Relaxed structures from a DFT study of interstitial He at the 1/2⟨111⟩ edge dislocation in W (Im-3m)

They can include metastable forms and reference structures, such as a clean host or a free molecule. Learned potentials proposed many of the starting structures, and made any amorphous part.

The defect in the dipole's cell (HeW609), relaxed in PBEsol with the first 431 atoms held:
610
Lattice="39.8148 0 0 0.4843 31.2347 -2.5757 0 0 7.7272" pbc="T T T"
W 19.298 15.622 -1.289
W 0.711 15.689 -1.291
W 3.355 15.82 -1.294
W 16.659 15.759 -1.286
W 6.01 15.929 -1.294
W 14.012 15.882 -1.284
W 8.679 15.984 -1.291
W 11.351 15.967 -1.287
W 0.592 20.234 -1.29
W 3.272 20.339 -1.292
W 16.762 20.297 -1.286
W 5.967 20.417 -1.292
W 11.377 20.444 -1.288
W 14.076 20.389 -1.286
W 8.672 20.455 -1.29
W 3.152 24.807 -1.289
W 16.925 24.777 -1.291
W 5.909 24.88 -1.291
W 8.663 24.918 -1.29
W 11.415 24.911 -1.289
W 14.168 24.861 -1.289
W 40.011 29.091 -1.287
W 3.028 29.21 -1.289
W 17.08 29.177 -1.29
W 5.849 29.31 -1.29
W 14.257 29.289 -1.29
W 8.653 29.368 -1.291
W 11.45 29.361 -1.29
W 5.374 9.097 -0.057
W 7.901 9.272 -0.063
W 0.574 0.068 -0.001
W 17.627 0.074 -0.002
W 3.426 0.197 -0.001
W 14.772 0.211 -0.003
W 6.273 0.311 -0.003
W 11.928 0.324 0
W 9.102 0.365 -0.002
W 26.237 4.12 -0.001
W 29.012 4.095 0
W 31.789 4.123 0.001
W 23.455 4.192 0
W 34.573 4.195 0
W 20.657 4.295 0.002
W 37.372 4.295 -0.003
W 0.37 4.408 -0.006
W 17.84 4.415 0.005
W 3.21 4.536 -0.01
W 14.991 4.553 0.006
W 6.105 4.687 -0.01
W 12.079 4.715 -0.001
W 9.093 4.819 0
W 23.569 8.638 -0.002
W 26.292 8.576 -0.002
W 29.019 8.553 -0.001
W 31.748 8.574 0.001
W 34.474 8.634 0.002
W 20.855 8.729 0.001
W 37.193 8.722 -0.002
W 18.154 8.838 0.008
W 39.901 8.827 -0.008
W 2.76 8.949 -0.023
W 15.489 8.968 0.026
W 10.375 9.293 0.041
W 29.024 13.022 -0.001
W 31.713 13.048 0.002
W 23.664 13.137 -0.005
W 26.338 13.055 -0.004
W 34.39 13.124 0.003
W 37.052 13.234 0.002
W 21.007 13.252 -0.003
W 18.364 13.384 -0.001
W 39.701 13.363 0
W 2.523 13.502 -0.004
W 15.731 13.528 0.002
W 5.157 13.643 -0.005
W 7.801 13.742 -0.004
W 13.098 13.666 0.002
W 10.452 13.753 0
W 18.472 17.949 0.001
W 39.592 17.923 -0.003
W 2.43 18.047 -0.005
W 5.097 18.148 -0.005
W 15.82 18.071 0.002
W 7.779 18.21 -0.003
W 10.468 18.217 0
W 13.151 18.166 0.002
W 18.644 22.481 -0.005
W 2.308 22.552 -0.002
W 5.031 22.632 -0.004
W 15.933 22.578 -0.001
W 7.758 22.681 -0.003
W 10.486 22.687 -0.001
W 13.212 22.651 0
W 2.158 26.983 0
W 16.072 27.02 -0.002
W 4.952 27.076 -0.002
W 7.733 27.134 -0.003
W 10.508 27.145 -0.002
W 13.285 27.104 -0.001
W 38.972 31.217 -0.001
W 12.895 9.13 0.063
W 7.845 6.914 1.249
W 22.458 2.027 1.288
W 36.509 2.071 1.286
W 19.623 2.152 1.289
W 39.346 2.193 1.285
W 2.385 2.325 1.284
W 16.77 2.29 1.288
W 13.895 2.44 1.286
W 5.261 2.468 1.286
W 8.141 2.579 1.282
W 11.014 2.568 1.288
W 28.098 6.325 1.287
W 30.85 6.332 1.288
W 22.591 6.436 1.289
W 25.346 6.362 1.287
W 33.605 6.383 1.288
W 19.829 6.534 1.292
W 36.365 6.465 1.286
W 17.058 6.646 1.3
W 39.13 6.564 1.281
W 2.091 6.674 1.271
W 4.908 6.789 1.259
W 14.248 6.765 1.31
W 11.331 6.902 1.325
W 25.418 10.831 1.284
W 28.12 10.79 1.286
W 30.826 10.796 1.288
W 33.528 10.847 1.29
W 22.728 10.913 1.284
W 36.219 10.936 1.29
W 20.054 11.022 1.287
W 38.894 11.047 1.287
W 17.401 11.149 1.293
W 1.731 11.175 1.279
W 4.355 11.326 1.27
W 14.775 11.3 1.302
W 6.958 11.479 1.267
W 9.565 11.543 1.288
W 12.173 11.461 1.306
W 22.818 15.442 1.283
W 36.124 15.464 1.291
W 20.178 15.576 1.285
W 38.766 15.598 1.287
W 1.592 15.734 1.284
W 17.539 15.714 1.289
W 14.896 15.844 1.292
W 4.239 15.86 1.281
W 12.24 15.945 1.29
W 6.899 15.955 1.283
W 9.57 15.986 1.287
W 1.483 20.271 1.284
W 17.653 20.261 1.288
W 4.169 20.369 1.283
W 6.868 20.435 1.285
W 12.278 20.431 1.289
W 14.973 20.361 1.29
W 9.574 20.457 1.287
W 1.309 24.746 1.289
W 17.845 24.745 1.283
W 4.072 24.835 1.286
W 15.086 24.836 1.286
W 6.828 24.898 1.285
W 9.58 24.921 1.286
W 12.332 24.899 1.287
W 1.141 29.131 1.288
W 18.025 29.135 1.285
W 3.97 29.246 1.286
W 6.786 29.336 1.285
W 12.383 29.343 1.285
W 15.196 29.255 1.286
W 9.586 29.374 1.285
W 3.644 8.994 2.544
W 6.228 9.16 2.504
W 8.746 9.3 2.54
W 18.579 0.028 2.575
W 1.525 0.112 2.575
W 4.377 0.238 2.574
W 15.724 0.166 2.573
W 7.218 0.338 2.571
W 12.874 0.291 2.574
W 10.042 0.362 2.574
W 27.163 4.106 2.575
W 29.937 4.099 2.576
W 32.716 4.143 2.576
W 24.384 4.164 2.575
W 35.505 4.226 2.575
W 21.591 4.258 2.577
W 38.308 4.331 2.572
W 1.313 4.449 2.568
W 18.781 4.373 2.579
W 15.946 4.505 2.583
W 4.167 4.583 2.566
W 7.089 4.737 2.574
W 13.058 4.661 2.581
W 10.076 4.81 2.566
W 24.476 8.614 2.573
W 27.2 8.563 2.574
W 29.928 8.555 2.576
W 32.656 8.59 2.577
W 21.758 8.696 2.575
W 35.381 8.661 2.577
W 19.052 8.8 2.581
W 38.098 8.755 2.572
W 0.982 8.865 2.564
W 16.375 8.921 2.593
W 13.754 9.07 2.625
W 11.222 9.255 2.642
W 27.232 13.038 2.573
W 29.921 13.024 2.576
W 24.554 13.105 2.571
W 32.607 13.068 2.578
W 21.891 13.211 2.572
W 35.28 13.158 2.579
W 19.244 13.339 2.574
W 37.936 13.276 2.577
W 0.766 13.408 2.574
W 16.608 13.479 2.577
W 3.401 13.55 2.571
W 13.976 13.623 2.578
W 6.037 13.683 2.571
W 11.336 13.732 2.577
W 8.685 13.758 2.573
W 19.353 17.905 2.576
W 0.66 17.966 2.572
W 16.705 18.033 2.577
W 3.317 18.084 2.57
W 14.043 18.138 2.578
W 5.99 18.174 2.571
W 8.675 18.219 2.573
W 11.364 18.205 2.576
W 0.498 22.487 2.577
W 16.838 22.548 2.574
W 3.215 22.581 2.572
W 14.12 22.63 2.576
W 5.939 22.653 2.572
W 8.667 22.688 2.573
W 11.395 22.68 2.575
W 40.102 26.911 2.577
W 3.09 27.016 2.574
W 17.005 26.986 2.572
W 5.88 27.1 2.573
W 8.658 27.144 2.573
W 11.433 27.137 2.574
W 14.212 27.08 2.574
W 20.015 31.216 2.575
W 3.022 6.712 3.841
W 5.87 6.835 3.829
W 5.223 11.382 3.842
W 7.826 11.514 3.846
W 20.57 2.109 3.864
W 37.454 2.111 3.861
W 0.48 2.236 3.86
W 17.724 2.243 3.864
W 3.342 2.372 3.86
W 14.856 2.39 3.862
W 6.223 2.512 3.862
W 11.973 2.532 3.86
W 9.099 2.584 3.859
W 26.263 6.345 3.862
W 29.015 6.322 3.863
W 31.768 6.345 3.864
W 23.51 6.408 3.863
W 34.524 6.407 3.863
W 20.75 6.499 3.866
W 37.286 6.497 3.86
W 0.238 6.599 3.854
W 17.984 6.607 3.872
W 15.193 6.724 3.884
W 8.96 6.919 3.85
W 12.319 6.864 3.899
W 26.318 10.813 3.861
W 29.022 10.786 3.862
W 31.728 10.808 3.864
W 23.624 10.882 3.859
W 34.427 10.874 3.866
W 20.943 10.983 3.861
W 37.113 10.971 3.865
W 18.283 11.105 3.866
W 39.78 11.088 3.86
W 2.609 11.222 3.852
W 15.648 11.246 3.874
W 13.041 11.413 3.883
W 10.437 11.53 3.874
W 21.058 15.53 3.86
W 37.005 15.508 3.865
W 39.646 15.643 3.862
W 18.419 15.668 3.863
W 2.473 15.778 3.858
W 15.778 15.802 3.867
W 5.124 15.897 3.857
W 13.127 15.916 3.867
W 7.788 15.974 3.86
W 10.46 15.981 3.864
W 18.542 20.222 3.863
W 2.377 20.306 3.859
W 15.868 20.331 3.865
W 5.068 20.395 3.859
W 7.77 20.447 3.861
W 13.178 20.412 3.865
W 10.476 20.453 3.863
W 2.231 24.778 3.863
W 16.005 24.808 3.861
W 4.99 24.859 3.861
W 7.746 24.911 3.861
W 10.498 24.919 3.862
W 13.25 24.882 3.862
W 18.971 29.092 3.86
W 2.086 29.171 3.863
W 16.137 29.217 3.861
W 4.91 29.28 3.861
W 13.319 29.319 3.861
W 7.72 29.356 3.861
W 10.518 29.371 3.861
W 16.676 0.12 5.149
W 5.325 0.277 5.149
W 13.822 0.253 5.149
W 8.161 0.356 5.148
W 36.438 4.259 5.149
W 39.246 4.369 5.146
W 2.259 4.491 5.142
W 5.133 4.634 5.141
W 11.078 4.768 5.137
W 25.384 8.593 5.149
W 39.001 8.79 5.146
W 1.873 8.905 5.135
W 4.513 9.043 5.108
W 7.064 9.223 5.073
W 28.128 13.027 5.149
W 25.445 13.078 5.147
W 22.777 13.173 5.147
W 20.125 13.295 5.148
W 1.645 13.455 5.149
W 4.278 13.598 5.146
W 6.918 13.717 5.147
W 38.711 17.879 5.149
W 1.544 18.008 5.147
W 4.206 18.118 5.146
W 6.884 18.195 5.147
W 17.742 22.515 5.148
W 4.122 22.608 5.147
W 6.848 22.669 5.148
W 17.939 26.949 5.147
W 6.806 27.119 5.148
W 9.583 27.148 5.149
W 15.141 27.052 5.149
W 39.438 0.025 5.15
W 2.475 0.155 5.151
W 10.984 0.347 5.151
W 25.311 4.14 5.151
W 28.088 4.098 5.151
W 30.863 4.108 5.152
W 22.524 4.224 5.152
W 33.644 4.167 5.151
W 19.72 4.334 5.154
W 16.896 4.459 5.158
W 14.028 4.606 5.156
W 8.095 4.783 5.159
W 28.11 8.556 5.15
W 30.838 8.562 5.152
W 33.565 8.611 5.153
W 22.663 8.666 5.15
W 36.287 8.69 5.151
W 19.952 8.763 5.154
W 17.263 8.878 5.163
W 14.616 9.017 5.187
W 12.057 9.2 5.225
W 9.556 9.3 5.156
W 30.817 13.033 5.152
W 33.499 13.094 5.154
W 36.167 13.195 5.154
W 38.819 13.319 5.152
W 17.486 13.431 5.151
W 14.854 13.577 5.154
W 12.218 13.703 5.154
W 9.568 13.762 5.15
W 20.233 17.86 5.15
W 17.589 17.992 5.153
W 14.932 18.106 5.154
W 9.572 18.221 5.15
W 12.259 18.189 5.153
W 1.403 22.52 5.151
W 15.027 22.606 5.151
W 9.577 22.69 5.15
W 12.304 22.668 5.151
W 1.223 26.947 5.152
W 4.022 27.047 5.15
W 12.358 27.123 5.15
W 20.968 31.17 5.151
W 38.021 31.173 5.15
W 35.567 2.032 6.438
W 21.515 2.067 6.44
W 18.675 2.197 6.44
W 38.399 2.151 6.436
W 1.431 2.28 6.436
W 15.814 2.339 6.439
W 4.301 2.42 6.437
W 12.933 2.49 6.436
W 7.182 2.55 6.436
W 10.057 2.582 6.439
W 27.181 6.332 6.438
W 29.933 6.325 6.439
W 24.428 6.383 6.439
W 32.686 6.362 6.44
W 35.444 6.435 6.438
W 21.671 6.467 6.441
W 38.208 6.53 6.435
W 1.163 6.636 6.426
W 18.907 6.569 6.446
W 3.961 6.749 6.413
W 6.849 6.882 6.393
W 27.219 10.799 6.437
W 29.924 10.788 6.439
W 32.629 10.825 6.441
W 21.835 10.947 6.436
W 24.52 10.855 6.435
W 35.324 10.903 6.442
W 38.005 11.008 6.439
W 0.849 11.131 6.433
W 19.167 11.063 6.44
W 16.523 11.196 6.447
W 3.483 11.273 6.424
W 6.089 11.435 6.417
W 8.694 11.537 6.429
W 21.938 15.485 6.435
W 37.886 15.553 6.44
W 16.128 6.685 6.456
W 13.293 6.811 6.466
W 10.273 6.922 6.451
W 13.906 11.357 6.457
W 11.304 11.501 6.455
He 29.549 24.113 -1.63
W 27.288 19.739 -1.3
W 29.906 19.7 -1.281
W 32.514 19.806 -1.275
W 24.684 19.885 -1.3
W 22.067 20.045 -1.292
W 35.118 19.968 -1.284
W 37.751 20.109 -1.289
W 19.426 20.179 -1.289
W 31.937 24.345 -1.27
W 25.174 24.425 -1.304
W 34.674 24.493 -1.277
W 22.434 24.558 -1.3
W 37.451 24.606 -1.283
W 0.393 24.712 -1.286
W 19.678 24.676 -1.294
W 28.546 28.636 -1.286
W 31.431 28.694 -1.287
W 25.658 28.751 -1.28
W 34.311 28.835 -1.292
W 22.774 28.911 -1.285
W 37.173 28.968 -1.288
W 19.916 29.05 -1.29
W 27.868 24.215 -1.17
W 26.376 17.535 -0.002
W 29.028 17.481 -0.002
W 31.68 17.525 0
W 34.319 17.644 0
W 23.739 17.664 -0.004
W 21.109 17.81 -0.001
W 36.952 17.785 -0.002
W 29.031 21.93 0.003
W 26.517 22.026 -0.036
W 31.527 22.039 0.032
W 23.958 22.219 -0.019
W 34.096 22.194 0.02
W 36.734 22.335 0.005
W 21.319 22.363 -0.007
W 39.416 22.449 0.002
W 30.554 26.453 -0.021
W 33.507 26.633 0.007
W 24.535 26.651 0.006
W 21.684 26.79 -0.004
W 36.356 26.757 0.003
W 18.871 26.913 -0.004
W 39.172 26.875 0.002
W 27.615 30.887 -0.001
W 30.435 30.879 0.002
W 24.776 30.991 0.004
W 33.274 30.971 -0.001
W 21.919 31.127 0.002
W 36.124 31.093 -0.003
W 27.483 26.479 0.054
W 25.279 1.923 1.289
W 28.079 1.868 1.289
W 30.873 1.885 1.288
W 33.684 1.964 1.288
W 25.469 15.327 1.282
W 28.136 15.261 1.286
W 30.808 15.269 1.288
W 33.473 15.346 1.291
W 28.155 19.711 1.278
W 30.772 19.732 1.294
W 25.546 19.821 1.277
W 33.376 19.864 1.296
W 22.939 19.992 1.283
W 35.993 20.017 1.29
W 20.308 20.136 1.287
W 38.633 20.152 1.286
W 29.785 24.298 1.293
W 26.195 24.366 1.283
W 32.794 24.412 1.3
W 23.367 24.518 1.28
W 35.604 24.531 1.296
W 20.6 24.639 1.282
W 38.368 24.642 1.292
W 29.504 28.641 1.292
W 26.623 28.708 1.3
W 32.387 28.739 1.283
W 23.732 28.863 1.294
W 35.27 28.883 1.287
W 20.866 29.005 1.287
W 38.121 29.01 1.288
W 27.356 21.977 2.534
W 27.259 17.506 2.573
W 29.913 17.485 2.575
W 24.618 17.618 2.575
W 32.562 17.56 2.574
W 35.197 17.692 2.575
W 21.988 17.763 2.575
W 37.831 17.832 2.574
W 29.842 21.947 2.61
W 32.373 22.086 2.601
W 24.825 22.166 2.551
W 34.964 22.247 2.586
W 22.208 22.32 2.566
W 19.537 22.442 2.572
W 37.622 22.374 2.579
W 28.543 26.388 2.598
W 31.559 26.521 2.559
W 25.514 26.588 2.578
W 22.634 26.747 2.572
W 34.46 26.674 2.577
W 37.297 26.798 2.579
W 19.808 26.873 2.572
W 28.556 30.869 2.579
W 31.379 30.902 2.579
W 25.724 30.951 2.578
W 34.223 31.01 2.573
W 22.872 31.08 2.579
W 37.075 31.135 2.574
W 27.183 24.323 3.825
W 30.929 24.315 3.827
W 24.311 24.48 3.845
W 26.214 1.897 3.865
W 29.009 1.865 3.865
W 31.807 1.906 3.864
W 23.401 1.99 3.864
W 34.625 1.998 3.863
W 26.356 15.296 3.859
W 29.027 15.256 3.862
W 31.698 15.288 3.866
W 23.7 15.398 3.858
W 34.358 15.382 3.867
W 29.028 19.688 3.857
W 26.418 19.779 3.853
W 31.639 19.767 3.872
W 23.814 19.944 3.858
W 34.245 19.918 3.869
W 21.189 20.091 3.861
W 36.87 20.064 3.864
W 39.52 20.192 3.861
W 33.75 24.454 3.863
W 21.519 24.599 3.855
W 36.528 24.569 3.873
W 18.761 24.711 3.858
W 39.288 24.678 3.866
W 30.458 28.642 3.872
W 27.577 28.655 3.866
W 24.696 28.806 3.87
W 33.35 28.786 3.862
W 36.222 28.926 3.863
W 21.818 28.961 3.864
W 39.068 29.052 3.864
W 28.143 17.487 5.149
W 25.497 17.575 5.15
W 22.864 17.713 5.149
W 28.213 21.92 5.122
W 25.69 22.12 5.119
W 23.089 22.272 5.136
W 20.433 22.403 5.145
W 29.536 26.427 5.134
W 23.578 26.703 5.144
W 20.747 26.834 5.146
W 35.173 31.051 5.148
W 30.798 17.499 5.15
W 33.44 17.6 5.15
W 36.074 17.738 5.15
W 30.718 21.944 5.174
W 33.24 22.141 5.172
W 35.85 22.291 5.159
W 38.518 22.412 5.154
W 26.494 26.524 5.16
W 32.535 26.572 5.15
W 35.411 26.717 5.155
W 38.235 26.838 5.154
W 26.672 30.91 5.153
W 29.494 30.865 5.154
W 32.323 30.931 5.151
W 23.824 31.034 5.155
W 27.148 1.878 6.441
W 29.941 1.872 6.441
W 32.745 1.933 6.44
W 24.341 1.954 6.441
W 27.245 15.275 6.436
W 29.918 15.258 6.44
W 32.586 15.314 6.442
W 24.584 15.36 6.434
W 35.241 15.422 6.442
